Relaxed structures: Fm-3m LiI(100) on Fd-3m Si(100)

4 cells of LiI(100) on 5 of Si(100), with [01-1] along [01-3]; the film is strained by +1.7% and +1.7% in the plane and −0.9% along its normal. The learned potential PET-MAD placed the film on the substrate, for up to three pairs of terminations. DFT then relaxed up to 6 Å on each side of the interface, with the rest of the substrate held and the rest of the film rigid, and the same atoms of each slab alone.

The interface (10 H, 28 I, 28 Li and 85 Si atoms), relaxed in r2SCAN+rVV10:
151
Lattice="3.8403 7.6806 0 -7.6806 3.8403 0 0 0 57.6" pbc="T T F"
H -1.917 1.659 7.027
H -5.758 5.5 7.027
H -1.917 5.5 7.027
H 1.923 5.5 7.027
H -1.917 9.34 7.027
H -5.766 3.691 8.177
H -1.926 3.691 8.177
H -5.766 7.531 8.177
H -1.926 7.531 8.177
H 1.915 7.531 8.177
Si -1.92 2.223 8.4
Si -5.761 6.063 8.4
Si -1.92 6.063 8.4
Si 1.92 6.063 8.4
Si -1.92 9.904 8.4
Si -0.001 1.895 9.691
Si -3.842 5.736 9.691
Si -0.001 5.736 9.691
Si -3.842 9.576 9.691
Si -0.001 9.576 9.691
Si -3.84 3.818 11.048
Si 0 3.818 11.048
Si -3.84 7.658 11.048
Si 0 7.658 11.048
Si -3.84 11.498 11.048
Si -5.761 3.842 12.404
Si -1.921 3.842 12.404
Si 1.92 3.842 12.404
Si -1.921 7.683 12.404
Si 1.92 7.683 12.404
Si -1.92 1.92 13.759
Si -5.76 5.76 13.759
Si -1.92 5.76 13.759
Si 1.92 5.76 13.759
Si -1.92 9.601 13.759
Si -3.84 1.92 15.116
Si 0 1.92 15.116
Si -3.84 5.76 15.116
Si 0 5.76 15.116
Si -3.84 9.601 15.116
Si 0 0 16.474
Si -3.84 3.84 16.474
Si 0 3.84 16.474
Si -3.84 7.681 16.474
Si 0 7.681 16.474
Si -5.76 3.84 17.832
Si -1.92 3.84 17.832
Si 1.92 3.84 17.832
Si -1.92 7.681 17.832
Si 1.92 7.681 17.832
Si -1.92 1.92 19.19
Si -5.76 5.76 19.19
Si -1.92 5.76 19.19
Si 1.92 5.76 19.19
Si -1.92 9.601 19.19
Si -3.84 1.92 20.547
Si 0 1.92 20.547
Si -3.84 5.76 20.547
Si 0 5.76 20.547
Si -3.84 9.601 20.547
Si 0 0 21.905
Si -3.84 3.84 21.905
Si 0 3.84 21.905
Si -3.84 7.681 21.905
Si 0 7.681 21.905
Si -5.76 3.84 23.263
Si -1.92 3.84 23.263
Si 1.92 3.84 23.263
Si -1.92 7.681 23.263
Si 1.92 7.681 23.263
Si -1.92 1.92 24.621
Si -5.76 5.76 24.621
Si -1.92 5.76 24.621
Si 1.92 5.76 24.621
Si -1.92 9.601 24.621
Si 0.006 1.928 26.033
Si 0.003 5.691 25.971
Si -3.835 5.821 25.963
Si -0.011 9.533 25.952
Si -3.847 9.663 25.976
Si -3.836 3.833 27.189
Si -0.037 7.586 27.31
Si -3.802 7.77 27.342
Si -0.002 0.019 27.427
Si -0.004 3.832 27.443
Si -5.665 3.736 28.689
Si -2.033 3.911 28.672
Si 1.838 7.622 28.724
Si -1.9 7.683 28.733
Si 1.959 3.963 28.783
Si -4.791 5.759 29.457
Si -2.715 1.939 29.758
Si -2.533 5.78 30.012
Si -1.266 9.556 30.048
Si 2.466 5.849 30.14
Li -3.201 10.331 31.654
I 0.617 5.767 32.146
I -1.708 2.108 32.204
Li -2.514 5.276 32.624
Li -0.652 9.372 32.723
I -5.376 4.523 32.927
Li -5.841 7.298 33.105
I -3.185 8.044 33.182
I -2.227 5.144 35.721
Li -5.292 4.319 35.802
I -0.349 9.113 35.776
I 1.447 3.388 35.873
Li 0.551 6.267 35.933
I 3.36 7.249 35.857
Li -3.307 8.37 35.917
Li -1.404 2.377 35.999
I -1.371 2.395 38.794
Li 1.509 3.355 38.794
I -5.212 4.315 38.794
Li -2.331 5.275 38.794
I 0.549 6.236 38.794
Li 3.429 7.196 38.794
I -3.291 8.156 38.794
Li -0.411 9.116 38.794
Li -1.371 2.395 41.752
I 1.509 3.355 41.752
Li -5.212 4.315 41.752
I -2.331 5.275 41.752
Li 0.549 6.236 41.752
I 3.429 7.196 41.752
Li -3.291 8.156 41.752
I -0.411 9.116 41.752
I -1.371 2.395 44.71
Li 1.509 3.355 44.71
I -5.212 4.315 44.71
Li -2.331 5.275 44.71
I 0.549 6.236 44.71
Li 3.429 7.196 44.71
I -3.291 8.156 44.71
Li -0.411 9.116 44.71
I 1.509 3.355 47.6
I -2.331 5.276 47.6
I 3.429 7.196 47.6
I -0.411 9.116 47.6
Li -1.356 2.409 47.721
Li -5.197 4.329 47.721
Li 0.564 6.249 47.721
Li -3.277 8.169 47.721
Li 1.512 3.364 50.381
Li -2.328 5.284 50.381
Li 3.432 7.204 50.381
Li -0.408 9.124 50.381
I -1.369 2.396 50.628
I -5.21 4.316 50.628
I 0.551 6.236 50.628
I -3.29 8.156 50.628

The strained slab of Fm-3m LiI(100) alone (28 I and 28 Li atoms), relaxed in r2SCAN+rVV10:
56
Lattice="3.8403 7.6806 0 -7.6806 3.8403 0 0 0 32" pbc="T T F"
I -1.369 2.399 7.125
I -5.209 4.319 7.125
I 0.551 6.239 7.125
I -3.289 8.159 7.125
Li 1.511 3.363 7.37
Li -2.329 5.284 7.37
Li 3.431 7.204 7.37
Li -0.409 9.124 7.37
Li -1.369 2.403 10.032
Li -5.21 4.324 10.032
Li 0.551 6.244 10.032
Li -3.29 8.164 10.032
I 1.511 3.36 10.151
I -2.33 5.28 10.151
I 3.431 7.2 10.151
I -0.409 9.121 10.151
I -1.37 2.399 13.041
Li 1.51 3.359 13.041
I -5.21 4.319 13.041
Li -2.33 5.279 13.041
I 0.55 6.239 13.041
Li 3.43 7.199 13.041
I -3.29 8.159 13.041
Li -0.41 9.119 13.041
Li -1.37 2.399 15.999
I 1.51 3.359 15.999
Li -5.21 4.319 15.999
I -2.33 5.279 15.999
Li 0.55 6.239 15.999
I 3.43 7.199 15.999
Li -3.29 8.159 15.999
I -0.41 9.119 15.999
I -1.37 2.399 18.957
Li 1.51 3.359 18.957
I -5.21 4.319 18.957
Li -2.33 5.279 18.957
I 0.55 6.239 18.957
Li 3.43 7.199 18.957
I -3.29 8.159 18.957
Li -0.41 9.119 18.957
I 1.51 3.359 21.848
I -2.33 5.279 21.848
I 3.43 7.199 21.848
I -0.41 9.12 21.848
Li -1.355 2.412 21.969
Li -5.196 4.332 21.969
Li 0.565 6.252 21.969
Li -3.275 8.172 21.969
Li 1.513 3.367 24.629
Li -2.327 5.287 24.629
Li 3.434 7.208 24.629
Li -0.407 9.128 24.629
I -1.368 2.399 24.875
I -5.209 4.319 24.875
I 0.552 6.24 24.875
I -3.289 8.16 24.875
